Relaxed structures: F-43m AlAs(110) on P-3m1 HfSe2(0001)

6 cells of AlAs(110) on 11 of HfSe2(0001), with [1-1-1] along [5-4-10]; the film is strained by +2.5% and −3.9% in the plane and +0.2% along its normal. The learned potential PET-MAD placed the film on the substrate, for up to three pairs of terminations. DFT then relaxed up to 6 Å on each side of the interface, with the rest of the substrate held and the rest of the film rigid, and the same atoms of each slab alone.

The strained slab of F-43m AlAs(110) alone (54 Al and 54 As atoms), relaxed in r2SCAN+rVV10:
108
Lattice="-1.8774 9.7552 0 -13.1417 -3.2517 0 0 0 30.24" pbc="T T F"
As -10.964 -1.804 6.874
As -4.393 -0.178 6.874
As -13.781 0.906 6.874
As -7.21 2.532 6.874
As -10.026 5.241 6.874
As -3.455 6.868 6.874
Al -13.192 -1.321 7.57
Al -6.621 0.305 7.571
Al -9.438 3.015 7.57
Al -2.867 4.641 7.57
Al -12.254 5.725 7.57
Al -5.683 7.351 7.571
Al -10.204 -0.842 9.008
Al -3.633 0.784 9.008
Al -13.02 1.867 9.008
Al -6.449 3.493 9.008
Al -9.265 6.203 9.008
Al -2.694 7.829 9.008
As -7.804 -1.121 9.12
As -1.233 0.505 9.12
As -10.62 1.589 9.12
As -4.049 3.215 9.12
As -13.436 4.298 9.12
As -6.865 5.924 9.12
As -11.072 -1.902 11.082
As -4.501 -0.276 11.082
Al -6.907 -0.001 11.126
As -13.888 0.808 11.082
Al -0.336 1.625 11.126
As -7.317 2.434 11.082
Al -9.723 2.71 11.126
Al -3.152 4.335 11.127
As -10.133 5.144 11.082
Al -12.539 5.419 11.126
As -3.562 6.77 11.082
Al -5.968 7.045 11.126
As -7.803 -1.109 13.11
Al -10.197 -0.827 13.11
As -1.232 0.517 13.11
Al -3.626 0.799 13.11
As -10.619 1.6 13.11
Al -13.013 1.883 13.11
As -4.048 3.226 13.11
Al -6.442 3.509 13.11
As -13.435 4.31 13.11
As -6.864 5.936 13.11
Al -9.258 6.218 13.11
Al -2.688 7.844 13.11
As -11.088 -1.922 15.117
As -4.517 -0.296 15.117
Al -6.912 -0.014 15.117
As -13.904 0.788 15.117
Al -0.341 1.612 15.117
As -7.333 2.413 15.117
Al -9.728 2.696 15.117
Al -3.157 4.322 15.117
As -10.149 5.123 15.117
Al -12.544 5.406 15.117
As -3.579 6.749 15.117
Al -5.973 7.032 15.117
As -7.803 -1.109 17.124
Al -10.197 -0.827 17.124
As -1.232 0.517 17.124
Al -3.626 0.799 17.124
As -10.619 1.6 17.124
Al -13.013 1.883 17.124
As -4.048 3.226 17.124
Al -6.442 3.509 17.124
As -13.435 4.31 17.124
As -6.864 5.936 17.124
Al -9.258 6.218 17.124
Al -2.688 7.844 17.124
As -11.071 -1.899 19.149
As -4.5 -0.274 19.149
Al -6.904 0.002 19.108
As -13.887 0.81 19.149
Al -0.333 1.628 19.108
As -7.316 2.436 19.149
Al -9.72 2.712 19.108
Al -3.149 4.337 19.108
As -10.132 5.146 19.149
Al -12.536 5.421 19.108
As -3.561 6.772 19.149
Al -5.965 7.047 19.108
As -7.804 -1.116 21.11
As -1.233 0.509 21.11
As -10.62 1.593 21.11
As -4.049 3.219 21.11
As -13.436 4.303 21.11
As -6.865 5.929 21.11
Al -10.205 -0.841 21.23
Al -3.634 0.785 21.23
Al -13.021 1.869 21.23
Al -6.45 3.495 21.23
Al -9.266 6.205 21.23
Al -2.695 7.831 21.23
Al -13.177 -1.321 22.658
Al -6.606 0.305 22.658
Al -9.422 3.015 22.658
Al -2.852 4.641 22.658
Al -12.239 5.725 22.658
Al -5.668 7.351 22.658
As -10.957 -1.809 23.357
As -4.386 -0.183 23.357
As -13.773 0.901 23.357
As -7.202 2.527 23.357
As -10.018 5.237 23.357
As -3.447 6.862 23.357
